Relaxed point defects in KSiAsTe (Pca21)

Each is one defect in a periodic cell, named by the atoms that it adds and removes. Nearby atoms may have rearranged, and its site needn't be the most stable one. Unless it was free, the lattice is the bulk crystal's, which may come from another functional.

One As vacancy (As11K12Si12Te12, charge +3), relaxed in r2SCAN:
47
Lattice="-6.947 0 -6.5823 0 -10.9718 -6.5823 -6.947 -10.9718 6.5823" pbc="T T T"
K -7.26 -9.323 -10.477
Si -8.428 -12.699 -9.253
Te -10.082 -13.935 -7.532
Te -6.895 -7.638 -7.388
K -10.399 -17.707 -7.266
As -3.836 -9.97 -7.294
As -7.449 -11.79 -7.232
K -3.507 -6.71 -7.209
K -6.837 -4.063 -7.193
K -6.616 -14.999 -7.142
Si -2.664 -11.869 -6.568
Si -6.186 -9.858 -6.624
Si -9.68 -11.63 -6.487
As -3.125 -11.879 -4.173
As -6.431 -9.983 -4.173
K -3.635 -15.139 -4.077
As -9.847 -11.889 -4.137
Te -10.735 -18.73 -3.969
Te -10.572 -7.614 -4.025
K -7.069 -6.831 -3.969
K -10.467 -15.039 -3.896
Te -6.97 -14.253 -3.872
Te -3.427 -7.709 -3.945
K -3.401 -4.176 -3.898
Te -6.892 -3.168 -3.884
K -7.176 -17.889 -3.836
Si -7.582 -11.894 -3.351
Si -10.934 -9.978 -3.403
Si -4.221 -9.958 -3.289
Si -10.409 -20.892 -3.035
As -10.92 -9.863 -1.04
As -7.52 -11.741 -0.879
As -4.054 -9.876 -0.826
K -3.335 -6.746 -0.714
Te -3.288 -3.177 -0.687
K -6.915 -14.963 -0.621
Te -10.456 -14.124 -0.576
Te -6.997 -7.539 -0.587
Te -7.05 -18.554 -0.428
Si -9.792 -11.785 -0.13
Si -6.333 -9.84 -0.031
As -9.86 -11.848 2.344
As -6.296 -10.23 2.538
Te -6.908 -14.434 2.644
Si -7.609 -12.162 3.209
Si -6.36 -9.709 5.195
As -7.414 -11.782 5.597

One As vacancy (As11K12Si12Te12, charge -3), loosely relaxed in r2SCAN:
47
Lattice="-6.947 0 -6.5823 0 -10.9718 -6.5823 -6.947 -10.9718 6.5823" pbc="T T T"
K -6.997 -8.015 -10.401
Si -7.269 -11.669 -10.236
Si -4.425 -9.947 -10.05
As -7.52 -11.739 -7.661
As -4.001 -10.092 -7.549
K -6.886 -14.902 -7.205
Te -10.386 -14.31 -7.169
K -6.886 -3.999 -7.222
Te -6.866 -7.606 -7.077
K -3.341 -6.93 -7.063
K -10.357 -17.957 -7.042
Si -9.673 -11.931 -6.712
Si -2.793 -11.908 -6.701
Si -6.228 -10.032 -6.677
Si -13.251 -21.049 -6.475
As -9.847 -11.826 -4.275
As -2.771 -11.812 -4.269
As -6.354 -10.09 -4.232
K -10.58 -15.034 -3.877
K -3.521 -14.937 -3.862
Te -6.985 -14.295 -3.888
K -3.558 -3.991 -3.886
Te -6.974 -3.324 -3.943
Te -10.403 -18.454 -3.751
K -7.028 -17.922 -3.8
Te -10.449 -7.61 -3.811
Te -3.505 -7.617 -3.787
K -7.002 -6.868 -3.809
Si -7.621 -11.921 -3.403
Si -4.098 -10.055 -3.429
Si -11.097 -10.02 -3.398
As -7.548 -11.835 -0.967
As -11.078 -10.128 -0.993
As -4.022 -10.126 -0.978
K -6.875 -15.079 -0.572
Te -10.379 -14.312 -0.624
Te -6.89 -7.616 -0.555
Te -3.464 -3.352 -0.586
Te -6.889 -18.571 -0.526
K -3.358 -6.919 -0.502
Si -9.806 -11.905 -0.123
Si -6.266 -10.013 -0.128
As -9.925 -11.733 2.288
As -6.379 -10.125 2.296
Te -7.032 -14.311 2.651
Si -7.707 -11.942 3.116
As -7.55 -11.761 5.524

One As vacancy (As11K12Si12Te12, charge +1), loosely relaxed in r2SCAN:
47
Lattice="-6.947 0 -6.5823 0 -10.9718 -6.5823 -6.947 -10.9718 6.5823" pbc="T T T"
K -7.424 -8.271 -10.488
Si -6.937 -11.632 -9.742
Si -4.553 -10.387 -9.743
As -7.34 -11.81 -7.368
As -3.994 -10.031 -7.402
K -3.634 -6.841 -7.274
K -6.7 -14.987 -7.207
Te -10.254 -14.286 -7.163
K -6.801 -4.03 -7.164
K -10.513 -17.809 -7.125
Te -7.049 -7.727 -7.124
Si -9.631 -11.911 -6.694
Si -2.642 -11.767 -6.544
Si -6.197 -9.971 -6.448
As -9.715 -11.872 -4.28
As -2.352 -11.508 -4.097
Te -10.984 -19.033 -3.968
As -6.251 -10.129 -4.039
K -7.456 -17.999 -3.917
K -10.539 -15.044 -3.886
K -3.352 -14.684 -3.854
Te -6.86 -14.331 -3.866
Te -10.733 -7.56 -3.902
Te -3.744 -7.519 -3.869
K -7.263 -6.949 -3.858
Te -6.593 -2.994 -3.927
K -3.36 -4.196 -3.841
Si -10.887 -10.022 -3.481
Si -7.523 -12 -3.321
Si -4.006 -9.936 -3.273
As -10.924 -9.978 -1.113
As -7.582 -11.829 -0.847
As -3.977 -10.033 -0.827
Te -7.14 -18.539 -0.639
K -6.782 -15.009 -0.59
Te -10.355 -14.308 -0.635
Te -7.023 -7.625 -0.577
K -3.464 -6.798 -0.567
Te -3.275 -3.146 -0.535
Si -9.888 -11.921 -0.111
Si -6.311 -9.939 -0.086
As -10.043 -12.004 2.338
As -6.272 -10.294 2.476
Te -6.98 -14.391 2.666
Si -7.763 -12.109 3.156
Si -6.365 -9.713 5.07
As -7.463 -11.746 5.514

One As vacancy (As11K12Si12Te12, charge -1), loosely relaxed in r2SCAN:
47
Lattice="-6.947 0 -6.5823 0 -10.9718 -6.5823 -6.947 -10.9718 6.5823" pbc="T T T"
K -7.355 -8.071 -10.5
Si -6.928 -11.513 -9.935
Si -4.574 -10.342 -9.855
As -7.39 -11.78 -7.51
As -3.991 -10.113 -7.474
K -6.772 -14.974 -7.259
Te -10.279 -14.3 -7.156
K -3.447 -6.928 -7.221
K -6.825 -3.983 -7.208
K -10.455 -17.929 -7.102
Te -6.96 -7.686 -7.138
Si -9.652 -11.898 -6.729
Si -13.203 -20.97 -6.568
Si -2.635 -11.866 -6.639
Si -6.2 -10.004 -6.542
As -9.822 -11.784 -4.302
As -2.371 -11.536 -4.194
As -6.275 -10.153 -4.136
Te -6.6 -2.938 -3.98
Te -10.905 -18.943 -3.888
K -7.325 -17.978 -3.87
K -10.601 -14.994 -3.883
Te -6.955 -14.333 -3.906
Te -10.628 -7.532 -3.852
Te -3.735 -7.518 -3.856
K -7.207 -6.957 -3.869
K -3.415 -14.713 -3.832
K -3.363 -4.141 -3.836
Si -7.61 -11.979 -3.386
Si -11.113 -9.976 -3.439
Si -4.018 -9.97 -3.373
As -11.017 -10.111 -1.039
As -7.546 -11.885 -0.95
As -3.998 -10.074 -0.945
Te -6.994 -18.574 -0.613
K -6.807 -15.096 -0.575
Te -10.34 -14.371 -0.626
Te -6.987 -7.648 -0.604
K -3.444 -6.868 -0.532
Te -3.365 -3.269 -0.512
Si -9.833 -11.947 -0.161
Si -6.291 -10.017 -0.154
As -10.018 -11.948 2.284
As -6.405 -10.096 2.267
Te -6.999 -14.238 2.644
Si -7.729 -11.897 3.115
As -7.458 -11.745 5.502

One As vacancy (As11K12Si12Te12, charge +2, atomic moments summing to 0.5 μB), loosely relaxed in r2SCAN:
47
Lattice="-6.947 0 -6.5823 0 -10.9718 -6.5823 -6.947 -10.9718 6.5823" pbc="T T T"
K -7.336 -8.04 -10.53
Si -6.934 -11.387 -9.679
Si -4.575 -10.245 -9.675
As -7.337 -11.844 -7.353
K -6.677 -14.979 -7.339
As -3.994 -10.024 -7.329
K -3.649 -6.842 -7.252
K -10.518 -17.823 -7.151
Te -10.216 -14.315 -7.166
Te -7.057 -7.787 -7.143
K -6.841 -4.115 -7.131
Si -9.64 -11.934 -6.677
Si -2.618 -11.77 -6.533
Si -6.197 -10.017 -6.402
As -9.749 -11.891 -4.269
As -2.302 -11.532 -4.084
Te -6.104 -2.535 -4.097
Te -10.857 -18.993 -3.96
K -7.378 -17.937 -3.96
As -6.247 -10.201 -4.013
K -10.521 -15.079 -3.871
Te -6.958 -14.361 -3.904
Te -10.728 -7.588 -3.927
Te -3.738 -7.592 -3.863
K -7.259 -7.091 -3.886
K -3.551 -14.67 -3.822
K -3.226 -4.291 -3.77
Si -10.927 -10.037 -3.495
Si -7.572 -12.037 -3.292
Si -4.007 -9.999 -3.243
As -10.977 -9.98 -1.134
As -7.618 -11.869 -0.817
As -4.005 -10.07 -0.814
Te -7.159 -18.536 -0.687
K -6.769 -15.006 -0.599
Te -10.39 -14.341 -0.584
Te -7.053 -7.644 -0.61
K -3.487 -6.848 -0.578
Te -3.26 -3.164 -0.466
Si -9.957 -11.939 -0.148
Si -6.355 -9.95 -0.096
As -10.182 -11.953 2.329
As -6.332 -10.3 2.461
Te -6.958 -14.416 2.687
Si -7.795 -12.155 3.158
Si -6.412 -9.718 5.045
As -7.468 -11.773 5.494

One As vacancy (As11K12Si12Te12, charge -2, atomic moments summing to 0.5 μB), loosely relaxed in r2SCAN:
47
Lattice="-6.947 0 -6.5823 0 -10.9718 -6.5823 -6.947 -10.9718 6.5823" pbc="T T T"
Si -6.56 -11.031 -10.941
K -7.268 -7.797 -10.216
Si -4.405 -10.241 -10.005
As -7.669 -11.535 -7.733
As -4.176 -10.182 -7.568
K -6.795 -14.594 -7.38
K -6.812 -4.07 -7.19
Te -10.303 -14.321 -7.143
K -3.45 -7.053 -7.06
K -10.458 -17.982 -7.013
Te -6.927 -7.556 -6.917
Si -13.308 -21.217 -6.664
Si -2.875 -11.924 -6.673
Si -9.681 -11.886 -6.645
Si -6.393 -10.039 -6.563
As -2.438 -11.481 -4.334
As -9.889 -11.883 -4.215
Te -6.448 -2.588 -4.185
As -6.404 -10.098 -4.138
K -10.469 -15.141 -3.888
Te -6.917 -14.323 -3.948
K -3.374 -4.123 -3.87
Te -10.705 -18.773 -3.795
K -3.37 -14.55 -3.848
K -7.203 -18.006 -3.686
Te -10.577 -7.616 -3.727
Te -3.722 -7.546 -3.725
K -7.164 -6.916 -3.675
Si -7.637 -11.978 -3.387
Si -11.125 -10.054 -3.376
Si -4.118 -10.047 -3.427
As -0.703 -0.945 -1.113
As -7.558 -11.881 -0.954
As -11.066 -10.224 -0.957
As -4.081 -10.15 -0.956
K -6.77 -15.104 -0.615
Te -10.28 -14.462 -0.642
Te -3.388 -3.42 -0.554
Te -7.008 -18.792 -0.393
Te -7.032 -7.611 -0.425
K -3.465 -6.965 -0.421
Si -9.798 -12.044 -0.13
Si -6.324 -10.007 -0.133
As -9.862 -11.927 2.287
As -6.391 -10.155 2.302
Te -6.894 -14.37 2.641
Si -7.632 -12.012 3.081

One K vacancy (As12K11Si12Te12, charge -1), relaxed in r2SCAN:
47
Lattice="-6.947 0 -6.5823 0 -10.9718 -6.5823 -6.947 -10.9718 6.5823" pbc="T T T"
As -6.437 -9.962 -10.794
Si -7.603 -11.89 -9.995
As -7.532 -11.855 -7.544
As -4.043 -10.107 -7.533
Te -6.895 -7.688 -7.36
K -6.861 -15.033 -7.169
Te -10.393 -14.328 -7.161
K -6.875 -4.105 -7.211
K -10.366 -17.892 -7.121
K -3.379 -6.938 -7.141
Si -13.248 -20.917 -6.661
Si -9.768 -11.949 -6.698
Si -2.805 -11.944 -6.693
Si -6.291 -9.998 -6.712
As -9.891 -11.884 -4.253
As -2.914 -11.873 -4.25
As -6.39 -10.117 -4.261
K -6.95 -6.928 -3.972
Te -10.348 -18.633 -3.857
K -10.589 -15.107 -3.854
K -3.516 -15.046 -3.853
Te -6.991 -14.314 -3.854
Te -10.407 -7.656 -3.872
Te -3.427 -7.694 -3.884
K -3.462 -4.118 -3.867
Te -6.916 -3.277 -3.916
K -6.975 -17.879 -3.825
Si -11.12 -20.941 -3.399
Si -7.644 -11.946 -3.4
Si -11.097 -10.017 -3.398
Si -4.146 -10.013 -3.424
As -7.538 -11.848 -0.953
As -11 -10.081 -0.953
As -4.046 -10.108 -0.974
As -0.567 -0.837 -0.954
Te -10.404 -14.306 -0.591
Te -6.906 -7.637 -0.622
K -3.353 -6.944 -0.595
Te -3.437 -3.356 -0.582
Te -6.902 -18.553 -0.484
K -6.892 -15.072 -0.509
Si -9.782 -11.931 -0.104
Si -6.284 -10.003 -0.116
As -9.907 -11.838 2.337
As -6.387 -10.06 2.33
Te -6.991 -14.221 2.702
Si -7.653 -11.889 3.183

One Si vacancy (As12K12Si11Te12, charge -4), relaxed in r2SCAN:
47
Lattice="-6.947 0 -6.5823 0 -10.9718 -6.5823 -6.947 -10.9718 6.5823" pbc="T T T"
As -6.346 -10.353 -11.111
K -6.896 -7.183 -10.48
Si -7.608 -11.875 -9.957
Si -4.29 -10.144 -9.998
As -7.622 -11.793 -7.524
As -4.22 -10.195 -7.548
Te -10.418 -14.392 -7.136
Te -6.849 -7.501 -7.132
K -6.874 -14.94 -7.005
K -6.46 -2.507 -6.875
Si -2.861 -11.957 -6.839
Si -9.823 -12.012 -6.744
Si -6.426 -9.924 -6.721
As -9.909 -11.968 -4.329
As -2.902 -11.908 -4.339
As -6.428 -10.074 -4.285
K -10.61 -15.236 -3.857
Te -10.308 -7.846 -3.936
Te -3.479 -7.704 -3.881
Te -10.358 -18.775 -3.795
K -3.607 -15.186 -3.767
K -6.975 -6.87 -3.845
K -3.538 -4.084 -3.839
K -6.916 -18.024 -3.67
Te -6.964 -14.29 -3.746
Te -7.067 -3.413 -3.704
Si -7.671 -11.92 -3.479
Si -4.16 -10.094 -3.484
Si -11.141 -10.191 -3.395
As -7.624 -11.646 -1.082
As -11.592 -10.616 -1.136
As -4.075 -10.145 -1.04
K -9.68 -18.252 -0.556
Te -10.183 -14.463 -0.578
K -10.217 -7.76 -0.553
K -3.267 -6.936 -0.581
Te -6.379 -17.71 -0.503
Te -6.759 -7.484 -0.517
Te -3.399 -3.439 -0.517
K -6.814 -14.571 -0.309
Si -9.892 -11.921 -0.291
Si -6.294 -9.944 -0.157
As -9.941 -11.879 2.163
As -6.405 -10.201 2.237
Te -7.026 -14.326 3.042
Si -7.802 -11.924 3.193
As -7.999 -10.897 5.292

One Si vacancy (As12K12Si11Te12, charge -3, atomic moments summing to 0.5 μB), relaxed in r2SCAN:
47
Lattice="-6.947 0 -6.5823 0 -10.9718 -6.5823 -6.947 -10.9718 6.5823" pbc="T T T"
As -6.371 -10.345 -11.072
K -6.9 -7.173 -10.478
Si -4.301 -10.137 -10
Si -7.593 -11.904 -9.922
As -7.592 -11.817 -7.494
As -4.137 -10.196 -7.55
Te -10.405 -14.391 -7.148
Te -6.765 -7.555 -7.141
K -6.831 -14.955 -6.988
K -6.564 -2.606 -6.881
Si -2.801 -11.973 -6.777
Si -9.817 -12.02 -6.733
Si -6.356 -9.967 -6.694
As -9.931 -11.975 -4.32
As -2.888 -11.93 -4.302
As -6.411 -10.088 -4.269
K -10.609 -15.246 -3.882
Te -10.302 -7.872 -3.914
Te -3.46 -7.72 -3.871
K -6.961 -6.885 -3.855
Te -10.344 -18.791 -3.791
K -3.61 -15.195 -3.767
K -3.545 -4.107 -3.848
K -6.908 -18 -3.682
Te -6.977 -14.286 -3.746
Te -7.052 -3.428 -3.681
Si -7.694 -11.925 -3.481
Si -4.147 -10.098 -3.469
Si -11.182 -10.185 -3.422
As -7.729 -11.6 -1.089
As -11.71 -10.541 -1.108
As -4.083 -10.167 -1.038
Te -10.258 -14.43 -0.596
K -3.2 -6.992 -0.57
K -9.736 -18.147 -0.544
Te -6.391 -17.692 -0.501
K -10.195 -7.685 -0.549
Te -6.721 -7.476 -0.535
Te -3.316 -3.438 -0.52
K -6.835 -14.538 -0.343
Si -9.985 -11.921 -0.271
Si -6.313 -9.938 -0.197
As -9.971 -11.884 2.182
As -6.426 -10.183 2.188
Te -7.028 -14.312 3.001
Si -7.778 -11.927 3.115
As -7.945 -10.834 5.235

One interstitial Te atom (As12K12Si12Te13, charge -2), loosely relaxed in r2SCAN:
49
Lattice="-6.947 0 -6.5823 0 -10.9718 -6.5823 -6.947 -10.9718 6.5823" pbc="T T T"
As -6.206 -10.167 -10.818
Si -7.513 -11.952 -9.97
Si -3.978 -10.446 -9.965
As -7.504 -11.871 -7.532
As -3.987 -10.208 -7.546
K -3.485 -7.031 -7.434
Te -10.272 -14.261 -7.195
Te -7.057 -7.793 -7.169
K -6.642 -4.23 -7.196
K -6.779 -15.022 -7.141
K -10.526 -17.908 -7.017
Si -13.148 -21.115 -6.689
Si -9.735 -11.882 -6.686
Si -6.235 -10.082 -6.67
Si -2.707 -11.99 -6.639
As -9.726 -11.607 -4.297
Te -9.515 -19.576 -4.181
As -2.826 -11.853 -4.194
As -6.329 -10.148 -4.23
Te -11.552 -17.254 -3.925
K -9.959 -14.582 -3.884
Te -3.83 -7.628 -3.934
K -0.623 -7.289 -3.917
K -7.257 -7.017 -3.874
Te -6.756 -3.321 -3.894
K -6.946 -17.618 -3.809
K -3.234 -15.053 -3.84
Te -6.552 -14.263 -3.843
Te -10.626 -7.52 -3.782
K -3.319 -4.348 -3.836
Si -7.527 -11.994 -3.405
Si -11.228 -9.985 -3.409
Si -4.144 -10.051 -3.346
As -7.492 -11.882 -0.958
As -0.499 -1.009 -0.951
As -10.911 -10.183 -0.932
As -4.094 -10.066 -0.912
Te -7.066 -18.847 -0.654
Te -10.201 -14.472 -0.59
Te -7.02 -7.594 -0.594
Te -3.334 -3.407 -0.561
K -3.512 -6.93 -0.535
K -6.661 -15.16 -0.45
Si -9.716 -12.067 -0.071
Si -6.405 -9.976 -0.086
As -6.671 -9.957 2.322
As -9.773 -12.322 2.374
Te -6.528 -14.411 2.761
Si -7.53 -12.057 3.149

One interstitial Te atom (As12K12Si12Te13, charge -1, atomic moments summing to 0.5 μB), loosely relaxed in r2SCAN:
49
Lattice="-6.947 0 -6.5823 0 -10.9718 -6.5823 -6.947 -10.9718 6.5823" pbc="T T T"
As -6.211 -10.17 -10.809
Si -7.543 -11.949 -9.974
Si -4.022 -10.47 -9.917
As -7.497 -11.893 -7.54
As -4.002 -10.21 -7.522
K -3.456 -7.031 -7.328
K -6.793 -15.055 -7.174
Te -10.308 -14.28 -7.191
Te -7.049 -7.789 -7.162
K -6.687 -4.23 -7.186
K -10.488 -17.882 -7.051
Si -13.139 -21.094 -6.682
Si -9.741 -11.9 -6.742
Si -6.263 -10.084 -6.668
Si -2.711 -12.001 -6.645
As -9.787 -11.648 -4.328
As -2.845 -11.851 -4.212
As -6.372 -10.107 -4.232
Te -9.645 -19.533 -4.131
Te -11.423 -17.366 -3.882
K -10.058 -14.581 -3.876
Te -6.686 -14.213 -3.9
Te -3.802 -7.622 -3.928
K -0.592 -7.229 -3.902
K -7.19 -6.943 -3.854
K -3.389 -4.284 -3.852
Te -6.812 -3.312 -3.913
K -6.921 -17.693 -3.817
K -3.334 -15.025 -3.85
Te -10.546 -7.545 -3.808
Si -7.583 -11.938 -3.387
Si -11.123 -9.956 -3.377
Si -4.164 -10.041 -3.389
As -7.476 -11.893 -0.952
As -4.054 -10.067 -0.972
As -10.904 -10.152 -0.943
As -0.47 -1.006 -0.909
Te -7.038 -18.818 -0.633
Te -10.255 -14.429 -0.589
Te -6.981 -7.663 -0.557
K -3.498 -6.926 -0.556
Te -3.34 -3.406 -0.578
K -6.724 -15.122 -0.52
Si -9.703 -12.047 -0.082
Si -6.305 -10.028 -0.088
As -6.424 -10.107 2.346
As -9.682 -12.246 2.361
Te -6.646 -14.466 2.737
Si -7.462 -12.106 3.213

One interstitial As atom (As13K12Si12Te12, charge +1), loosely relaxed in r2SCAN:
49
Lattice="-6.947 0 -6.5823 0 -10.9718 -6.5823 -6.947 -10.9718 6.5823" pbc="T T T"
As -6.377 -10.055 -10.905
K -6.962 -6.893 -10.481
Si -7.634 -11.863 -9.969
As -7.503 -11.827 -7.523
As -3.956 -10.124 -7.509
K -6.925 -14.989 -7.245
Te -6.964 -7.74 -7.215
K -6.804 -4.369 -7.207
K -10.41 -17.823 -7.088
Te -10.378 -14.219 -7.121
K -3.513 -6.824 -7.127
Si -2.849 -12.054 -6.607
Si -9.736 -11.86 -6.639
Si -6.219 -10.027 -6.642
As -2.95 -11.851 -4.163
As -9.841 -11.817 -4.191
As -6.371 -9.968 -4.198
K -6.966 -17.608 -4.007
Te -6.847 -14.088 -3.97
Te -6.906 -3.2 -3.98
Te -3.437 -7.629 -3.852
K -7.025 -6.818 -3.904
Te -10.388 -18.632 -3.843
K -10.331 -15.031 -3.833
K -3.462 -15.031 -3.788
Te -10.486 -7.617 -3.805
K -3.473 -4.078 -3.846
Si -11.067 -20.991 -3.393
Si -7.594 -11.813 -3.365
Si -11.017 -9.986 -3.275
Si -4.147 -9.961 -3.339
As -7.593 -20.107 -1.583
As -7.513 -11.684 -0.909
As -10.988 -10.087 -0.854
As -4.027 -9.993 -0.863
As -0.601 -1.389 -0.855
Te -6.986 -17.84 -0.698
K -6.829 -14.645 -0.675
Te -10.385 -14.227 -0.582
Te -6.969 -7.57 -0.609
K -3.423 -6.865 -0.527
Te -3.559 -3.414 -0.529
Si -13.206 -10.504 -0.144
Si -9.714 -11.907 -0.041
Si -6.296 -9.862 -0.027
As -9.847 -11.885 2.386
Te -6.84 -14.306 2.628
As -6.356 -10.133 2.589
Si -7.633 -12.069 3.295

One interstitial As atom (As13K12Si12Te12, charge +3), loosely relaxed in r2SCAN:
49
Lattice="-6.947 0 -6.5823 0 -10.9718 -6.5823 -6.947 -10.9718 6.5823" pbc="T T T"
As -6.363 -10.065 -10.781
K -6.86 -6.766 -10.492
Si -7.545 -11.962 -9.909
As -7.428 -11.886 -7.473
As -4.023 -10.306 -7.489
K -3.664 -6.554 -7.269
K -6.873 -15.076 -7.171
Te -10.349 -14.268 -7.213
Te -6.886 -7.701 -7.225
K -6.865 -4.102 -7.174
K -10.099 -17.806 -7.135
Si -2.754 -12.189 -6.671
Si -13.121 -21.144 -6.646
Si -9.692 -11.95 -6.649
Si -6.284 -10.002 -6.574
As -2.119 -9.38 -5.893
As -2.845 -11.932 -4.22
As -9.879 -11.802 -4.224
As -6.418 -10.043 -4.149
Te -3.348 -7.875 -4.068
K -7.02 -17.765 -3.968
Te -10.407 -18.552 -3.867
K -3.557 -15.073 -3.866
K -10.448 -14.941 -3.909
Te -6.92 -14.187 -3.925
K -7.181 -6.852 -3.932
K -3.498 -4.011 -3.942
Te -6.908 -3.296 -3.905
Te -10.547 -7.565 -3.818
Si -10.998 -20.899 -3.423
Si -11.108 -9.956 -3.402
Si -7.661 -11.906 -3.346
Si -4.219 -10.214 -3.299
As -10.933 -9.987 -0.953
As -0.533 -0.965 -0.979
As -7.498 -11.807 -0.916
As -3.972 -10.1 -0.911
Te -6.739 -7.618 -0.703
Te -7.24 -18.851 -0.638
K -6.841 -14.956 -0.621
Te -10.418 -14.162 -0.641
K -3.309 -6.966 -0.574
Te -3.45 -3.489 -0.623
Si -9.732 -11.85 -0.093
Si -6.237 -9.977 -0.095
As -9.851 -11.822 2.349
As -6.398 -10.018 2.348
Te -6.943 -14.245 2.671
Si -7.592 -11.906 3.147

One interstitial As atom (As13K12Si12Te12, charge -1), relaxed in r2SCAN:
49
Lattice="-6.947 0 -6.5823 0 -10.9718 -6.5823 -6.947 -10.9718 6.5823" pbc="T T T"
As -6.345 -10.103 -10.838
K -7.018 -6.933 -10.426
Si -7.614 -11.911 -9.965
As -7.529 -11.863 -7.531
As -3.978 -10.118 -7.474
K -6.901 -15.025 -7.235
Te -10.377 -14.308 -7.16
Te -6.869 -7.693 -7.166
K -6.798 -4.307 -7.225
K -10.222 -17.93 -7.077
K -3.227 -6.871 -7.094
Si -13.28 -21.354 -6.685
Si -2.803 -12.046 -6.661
Si -9.774 -11.929 -6.697
Si -6.253 -10.059 -6.688
As -9.935 -11.816 -4.257
As -6.388 -10.038 -4.263
As -2.913 -11.876 -4.227
Te -6.972 -14.157 -3.99
Te -6.949 -3.285 -3.962
Te -3.487 -7.641 -3.852
K -3.475 -4.057 -3.873
Te -10.441 -18.61 -3.806
K -6.98 -17.751 -3.795
K -3.586 -15.065 -3.822
K -10.452 -15.042 -3.848
Te -10.41 -7.652 -3.807
K -7 -6.879 -3.828
Si -7.685 -11.842 -3.444
Si -4.147 -10.015 -3.412
Si -11.061 -20.988 -3.341
Si -11.158 -9.984 -3.335
As -7.654 -19.873 -1.175
As -7.582 -11.601 -1.034
As -4.019 -10.089 -0.989
As -11.071 -10.104 -0.89
As -0.575 -1.295 -0.91
K -6.851 -14.507 -0.679
Te -10.399 -14.213 -0.589
Te -3.527 -3.433 -0.559
Te -6.662 -17.602 -0.505
Te -6.811 -7.541 -0.515
K -3.341 -6.952 -0.519
Si -9.741 -11.866 -0.074
Si -6.236 -9.941 -0.066
As -9.831 -11.849 2.376
As -6.473 -9.992 2.436
Te -6.903 -14.275 2.619
Si -7.595 -11.964 3.251

One interstitial As atom (As13K12Si12Te12, charge -3), loosely relaxed in r2SCAN:
49
Lattice="-6.947 0 -6.5823 0 -10.9718 -6.5823 -6.947 -10.9718 6.5823" pbc="T T T"
As -6.624 -9.938 -10.976
Si -7.526 -11.858 -9.914
As -4.14 -10.293 -7.843
As -7.405 -11.816 -7.488
K -6.582 -14.993 -7.163
K -3.431 -7.201 -7.175
Te -10.17 -14.397 -7.064
Te -7.087 -7.683 -7.142
K -6.572 -4.155 -7.137
K -10.377 -18.083 -6.921
Si -13.238 -21.083 -6.769
Si -9.654 -11.958 -6.727
Si -6.169 -9.969 -6.718
Si -2.857 -12.057 -6.644
As -9.701 -11.717 -4.324
As -6.278 -10.108 -4.265
As -2.805 -11.908 -4.134
K -7.416 -18.007 -3.899
Te -6.767 -14.339 -3.885
K -7.232 -6.945 -3.862
K -0.626 -6.874 -3.909
Te -6.78 -3.241 -3.86
Te -3.797 -7.571 -3.841
Te -11.325 -17.563 -3.744
K -3.37 -15.061 -3.721
K -10.234 -14.644 -3.734
Te -10.631 -7.584 -3.735
K -3.392 -3.91 -3.706
Si -7.477 -11.965 -3.468
Si -4.078 -10.065 -3.397
Si -11.049 -10.048 -3.371
Si -11.566 -20.097 -3.336
As -7.405 -11.933 -1.042
As -10.91 -10.224 -0.951
As -3.993 -10.145 -0.984
As -0.571 -0.982 -1.006
Te -6.938 -18.699 -0.675
Te -6.939 -7.717 -0.611
K -6.605 -15.143 -0.536
Te -10.119 -14.576 -0.465
K -3.493 -7.034 -0.479
Te -3.105 -3.689 -0.407
Si -9.614 -12.129 -0.137
Si -6.232 -10.08 -0.139
As -9.603 -9.385 2.121
As -9.68 -11.777 2.232
As -6.29 -10.216 2.301
Te -6.723 -14.44 2.735
Si -7.512 -12.106 3.128

One interstitial As atom (As13K12Si12Te12, charge +2, atomic moments summing to 0.5 μB), loosely relaxed in r2SCAN:
49
Lattice="-6.947 0 -6.5823 0 -10.9718 -6.5823 -6.947 -10.9718 6.5823" pbc="T T T"
As -6.344 -10.077 -10.845
K -6.806 -6.778 -10.418
Si -7.559 -11.948 -9.957
As -4.04 -10.137 -7.551
As -7.485 -11.879 -7.528
K -6.871 -15.053 -7.173
Te -10.375 -14.31 -7.198
Te -6.965 -7.687 -7.19
K -3.652 -6.729 -7.22
K -6.862 -4.058 -7.176
K -10.17 -17.86 -7.11
Si -13.14 -21.12 -6.686
Si -9.727 -11.97 -6.689
Si -2.833 -12.03 -6.741
Si -6.291 -10.019 -6.677
As -1.908 -9.268 -5.624
As -9.867 -11.823 -4.259
As -2.849 -11.845 -4.283
As -6.411 -10.044 -4.23
Te -10.384 -18.618 -3.861
K -7.034 -17.813 -3.912
K -10.406 -14.988 -3.895
K -3.523 -15.026 -3.875
Te -6.904 -14.204 -3.927
Te -3.323 -7.793 -3.923
K -7.18 -6.861 -3.906
K -3.474 -4.037 -3.91
Te -6.92 -3.302 -3.907
Te -10.552 -7.582 -3.802
Si -11.016 -20.983 -3.423
Si -7.638 -11.903 -3.393
Si -11.107 -9.988 -3.424
Si -4.227 -10.163 -3.319
As -7.504 -11.821 -0.962
As -10.936 -10.056 -0.985
As -0.584 -0.917 -0.998
As -4.01 -10.108 -0.919
Te -6.785 -7.616 -0.667
K -6.851 -14.978 -0.616
Te -10.381 -14.256 -0.63
Te -3.455 -3.395 -0.624
Te -7.125 -18.751 -0.538
K -3.36 -6.923 -0.511
Si -9.732 -11.913 -0.12
Si -6.269 -9.989 -0.106
As -9.839 -11.864 2.311
As -6.4 -10.052 2.334
Te -6.898 -14.27 2.671
Si -7.595 -11.94 3.133
